Relaxed structures from a DFT study of Zn at the Σ3 (112)[1-10] symmetric tilt grain boundary in fcc Cu

They can include metastable forms and reference structures, such as a clean host or a free molecule. Learned potentials proposed many of the starting structures, and made any amorphous part.

A bicrystal and its third vector (Cu231Zn), relaxed in r2SCAN:
232
Lattice="5.0567 6.1932 0.0037 -5.0567 6.1932 0.0037 0 0.0253 42.5331" pbc="T T T"
Cu -0.007 0.113 0.917
Cu -1.271 4.202 0.869
Cu 1.257 4.202 0.873
Cu -2.535 6.307 0.917
Cu -0.007 6.307 0.917
Cu 2.522 6.307 0.918
Cu -1.271 10.396 0.873
Cu 1.257 10.396 0.872
Cu -0.007 2.373 2.024
Cu -2.535 8.566 2.024
Cu -0.007 8.566 2.024
Cu 2.522 8.566 2.024
Cu -3.799 6.613 2.955
Cu -1.271 6.613 2.951
Cu 1.257 6.613 2.951
Cu 3.786 6.613 2.951
Cu -2.535 4.527 3.246
Cu -0.007 4.527 3.25
Cu 2.521 4.527 3.246
Cu -0.007 10.72 3.25
Cu -1.271 2.553 4.207
Cu 1.257 2.553 4.211
Cu -1.271 8.746 4.211
Cu 1.257 8.746 4.211
Cu -0.007 0.493 5.026
Cu -2.535 6.686 5.026
Cu -0.007 6.686 5.026
Cu 2.522 6.686 5.025
Cu -1.271 4.621 5.561
Cu 1.257 4.621 5.565
Cu -1.271 10.814 5.565
Cu 1.257 10.814 5.565
Cu -0.007 2.58 6.397
Cu -2.535 8.774 6.397
Cu -0.007 8.774 6.397
Cu 2.522 8.774 6.397
Cu -3.799 6.699 7.159
Cu -1.271 6.699 7.155
Cu 1.257 6.699 7.155
Cu 3.786 6.699 7.155
Cu -2.535 4.636 7.802
Cu -0.007 4.636 7.806
Cu 2.522 4.636 7.803
Cu -0.007 10.829 7.806
Cu -1.271 2.578 8.578
Cu 1.258 2.578 8.582
Cu -1.271 8.772 8.582
Cu 1.257 8.771 8.582
Cu -0.007 0.508 9.319
Cu -2.535 6.701 9.319
Cu -0.006 6.701 9.318
Cu 2.522 6.701 9.319
Cu -1.271 4.638 10.011
Cu 1.258 4.638 10.015
Cu -1.271 10.831 10.015
Cu 1.258 10.831 10.014
Cu -0.006 2.575 10.768
Cu -2.535 8.769 10.768
Cu -0.007 8.769 10.768
Cu 2.522 8.769 10.768
Cu -3.799 6.703 11.501
Cu -1.27 6.703 11.497
Cu 1.258 6.703 11.498
Cu 3.786 6.703 11.498
Cu -2.535 4.637 12.203
Cu -0.007 4.637 12.207
Cu 2.522 4.637 12.205
Cu -0.006 10.83 12.207
Cu -1.271 2.574 12.957
Cu 1.258 2.574 12.962
Cu -1.27 8.767 12.962
Cu 1.258 8.767 12.96
Cu -0.006 0.509 13.679
Cu -2.535 6.703 13.678
Cu -0.006 6.702 13.679
Cu 2.522 6.702 13.68
Cu -1.271 4.636 14.388
Cu 1.258 4.636 14.393
Cu -1.27 10.829 14.393
Cu 1.258 10.829 14.392
Cu -0.009 2.572 15.162
Cu -2.535 8.765 15.165
Cu -0.004 8.765 15.162
Cu 2.522 8.764 15.164
Cu -3.799 6.705 15.86
Cu -1.27 6.705 15.856
Cu 1.258 6.705 15.859
Cu 3.786 6.705 15.859
Cu -2.534 4.632 16.562
Cu -0.009 4.634 16.568
Cu 2.522 4.635 16.566
Cu -0.004 10.827 16.568
Cu -1.272 2.57 17.386
Cu 1.252 2.572 17.379
Cu -1.264 8.765 17.379
Cu 1.26 8.763 17.389
Cu -0.006 0.519 18.023
Cu -2.534 6.702 18.019
Cu -0.006 6.712 18.023
Cu 2.522 6.711 18.026
Cu -1.273 4.623 18.729
Cu 1.25 4.635 18.733
Cu -1.262 10.828 18.733
Cu 1.261 10.817 18.733
Cu -0.018 2.599 19.701
Zn -2.534 8.791 19.715
Cu 0.006 8.793 19.701
Cu 2.523 8.792 19.7
Cu -1.261 6.655 20.147
Cu 1.261 6.668 20.148
Cu 3.784 6.668 20.148
Cu -3.807 6.655 20.151
Cu -1.273 4.295 21.124
Cu 1.249 4.3 21.135
Cu -1.26 10.493 21.135
Cu 1.262 10.488 21.128
Cu -1.271 2.081 22.161
Cu 1.255 2.075 22.19
Cu -2.534 6.165 22.169
Cu -0.004 6.169 22.177
Cu 2.523 6.168 22.172
Cu -1.266 8.269 22.19
Cu 1.26 8.274 22.164
Cu -0.007 12.362 22.177
Cu -2.534 3.928 23.298
Cu -0.009 3.93 23.303
Cu 2.523 3.93 23.3
Cu -0.002 10.123 23.303
Cu -3.797 5.903 24.209
Cu -1.27 5.903 24.21
Cu 1.258 5.901 24.215
Cu 3.787 5.901 24.211
Cu 2.523 7.984 24.549
Cu -0.007 1.792 24.555
Cu -2.534 7.986 24.556
Cu -0.004 7.985 24.555
Cu -1.271 3.78 25.488
Cu 1.258 3.78 25.493
Cu -1.269 9.973 25.493
Cu 1.26 9.973 25.492
Cu -2.534 5.846 26.291
Cu -0.006 5.846 26.295
Cu 2.523 5.845 26.291
Cu -0.005 12.039 26.295
Cu -1.27 1.716 26.852
Cu 1.258 1.716 26.857
Cu -1.27 7.91 26.857
Cu 1.259 7.909 26.855
Cu -2.534 3.761 27.674
Cu -0.006 3.761 27.678
Cu 2.523 3.76 27.674
Cu -0.005 9.954 27.678
Cu -3.798 5.836 28.427
Cu -1.27 5.836 28.427
Cu 1.259 5.835 28.43
Cu 3.787 5.835 28.426
Cu -0.006 1.705 29.092
Cu -2.534 7.898 29.093
Cu -0.005 7.899 29.092
Cu 2.523 7.898 29.092
Cu -1.27 3.764 29.859
Cu 1.258 3.764 29.862
Cu -1.27 9.957 29.862
Cu 1.259 9.957 29.863
Cu -2.534 5.834 30.594
Cu -0.006 5.834 30.597
Cu 2.523 5.834 30.593
Cu -0.006 12.027 30.597
Cu -1.27 1.704 31.294
Cu 1.258 1.704 31.298
Cu -1.27 7.898 31.298
Cu 1.258 7.897 31.298
Cu -2.534 3.767 32.046
Cu -0.006 3.767 32.049
Cu 2.522 3.767 32.045
Cu -0.006 9.96 32.049
Cu -3.799 5.832 32.773
Cu -1.27 5.832 32.773
Cu 1.258 5.832 32.777
Cu 3.786 5.832 32.773
Cu -0.006 1.705 33.489
Cu -2.534 7.898 33.489
Cu -0.006 7.898 33.489
Cu 2.522 7.898 33.489
Cu -1.27 3.768 34.238
Cu 1.258 3.769 34.242
Cu -1.27 9.962 34.242
Cu 1.258 9.962 34.242
Cu -2.535 5.833 34.955
Cu -0.006 5.833 34.959
Cu 2.522 5.833 34.955
Cu -0.006 12.026 34.959
Cu -1.27 1.707 35.669
Cu 1.258 1.707 35.672
Cu -1.27 7.9 35.672
Cu 1.258 7.9 35.673
Cu -2.535 3.771 36.442
Cu -0.006 3.771 36.446
Cu 2.522 3.77 36.442
Cu -0.006 9.964 36.446
Cu -3.799 5.83 37.133
Cu -1.27 5.83 37.133
Cu 1.258 5.83 37.137
Cu 3.786 5.83 37.133
Cu -0.006 1.708 37.846
Cu -2.535 7.902 37.846
Cu -0.006 7.901 37.846
Cu 2.522 7.902 37.846
Cu -1.271 3.77 38.668
Cu 1.258 3.77 38.671
Cu -1.271 9.963 38.671
Cu 1.258 9.963 38.671
Cu -2.535 5.822 39.295
Cu -0.006 5.822 39.298
Cu 2.522 5.822 39.295
Cu -0.006 12.015 39.298
Cu -1.27 1.708 40.002
Cu 1.258 1.709 40.006
Cu -1.271 7.902 40.006
Cu 1.258 7.902 40.006
Cu -2.535 3.733 40.971
Cu -0.007 3.733 40.975
Cu 2.522 3.733 40.971
Cu -0.007 9.926 40.975
Cu -3.799 5.86 41.413
Cu -1.271 5.86 41.413
Cu 1.258 5.86 41.417
Cu 3.786 5.86 41.413
Cu -1.271 2.029 42.39
Cu 1.257 2.029 42.394
Cu -1.271 8.222 42.394
Cu 1.257 8.222 42.393

A bicrystal and its third vector (Cu115Zn), relaxed in r2SCAN:
116
Lattice="5.0567 0 0.0001 2.5284 6.1932 0.004 0.0006 0.0272 42.5272" pbc="T T T"
Cu 2.526 0.037 0.926
Cu 5.055 0.037 0.926
Cu 3.791 4.128 0.865
Cu 6.319 4.128 0.865
Cu 2.527 2.306 2.021
Cu 5.055 2.306 2.021
Cu 1.262 0.364 2.958
Cu 3.791 0.364 2.958
Cu 2.527 4.471 3.231
Cu 5.055 4.471 3.23
Cu 1.262 2.508 4.204
Cu 3.791 2.508 4.204
Cu 2.527 0.459 5.026
Cu 5.055 0.459 5.026
Cu 3.791 4.586 5.547
Cu 6.319 4.586 5.547
Cu 2.527 2.551 6.388
Cu 5.055 2.551 6.389
Cu 1.263 0.479 7.15
Cu 3.791 0.479 7.15
Cu 2.527 4.611 7.792
Cu 5.055 4.611 7.792
Cu 1.263 2.556 8.573
Cu 3.791 2.556 8.573
Cu 2.527 0.488 9.311
Cu 5.056 0.488 9.312
Cu 3.792 4.62 10.003
Cu 6.32 4.62 10.003
Cu 2.528 2.559 10.76
Cu 5.056 2.56 10.759
Cu 1.264 0.495 11.489
Cu 3.792 0.496 11.489
Cu 2.528 4.625 12.195
Cu 5.056 4.625 12.197
Cu 1.263 2.564 12.951
Cu 3.793 2.564 12.951
Cu 2.528 0.5 13.67
Cu 5.056 0.5 13.669
Cu 3.792 4.63 14.382
Cu 6.321 4.63 14.382
Cu 2.528 2.566 15.149
Cu 5.057 2.566 15.154
Cu 1.264 0.508 15.85
Cu 3.793 0.508 15.85
Cu 2.529 4.63 16.557
Cu 5.057 4.631 16.56
Cu 1.269 2.569 17.369
Cu 3.789 2.569 17.37
Cu 2.53 0.515 18.021
Cu 5.057 0.512 18.018
Cu 3.79 4.626 18.729
Cu 6.327 4.626 18.728
Cu 2.531 2.591 19.698
Zn 5.059 2.589 19.713
Cu 1.271 0.455 20.152
Cu 3.789 0.452 20.152
Cu 3.787 4.286 21.139
Cu 6.329 4.288 21.139
Cu 1.269 2.066 22.197
Cu 3.789 2.065 22.198
Cu 2.529 6.159 22.181
Cu 5.058 6.154 22.18
Cu 2.529 3.921 23.314
Cu 5.057 3.921 23.311
Cu 3.793 5.894 24.22
Cu 6.321 5.894 24.221
Cu 2.528 1.782 24.57
Cu 5.057 1.783 24.564
Cu 3.793 3.769 25.5
Cu 6.321 3.769 25.501
Cu 2.528 5.831 26.302
Cu 5.057 5.83 26.302
Cu 1.263 1.7 26.863
Cu 3.793 1.7 26.863
Cu 2.528 3.741 27.685
Cu 5.056 3.741 27.684
Cu 3.792 5.812 28.437
Cu 6.32 5.812 28.437
Cu 2.527 1.68 29.096
Cu 5.056 1.68 29.097
Cu 3.792 3.735 29.869
Cu 6.32 3.735 29.869
Cu 2.527 5.802 30.603
Cu 5.056 5.802 30.603
Cu 1.263 1.669 31.302
Cu 3.791 1.669 31.302
Cu 2.527 3.729 32.054
Cu 5.055 3.728 32.055
Cu 3.791 5.791 32.782
Cu 6.32 5.791 32.782
Cu 2.527 1.661 33.493
Cu 5.055 1.661 33.493
Cu 3.791 3.72 34.248
Cu 6.32 3.72 34.248
Cu 2.527 5.782 34.963
Cu 5.055 5.782 34.962
Cu 1.263 1.652 35.675
Cu 3.791 1.652 35.675
Cu 2.527 3.713 36.451
Cu 5.055 3.713 36.451
Cu 3.791 5.77 37.139
Cu 6.319 5.77 37.139
Cu 2.527 1.646 37.847
Cu 5.055 1.646 37.847
Cu 3.791 3.704 38.675
Cu 6.32 3.704 38.675
Cu 2.527 5.756 39.299
Cu 5.055 5.756 39.299
Cu 1.263 1.64 40.005
Cu 3.791 1.64 40.005
Cu 2.527 3.662 40.977
Cu 5.056 3.663 40.977
Cu 3.791 5.792 41.416
Cu 6.32 5.792 41.416
Cu 1.264 1.954 42.391
Cu 3.792 1.954 42.391
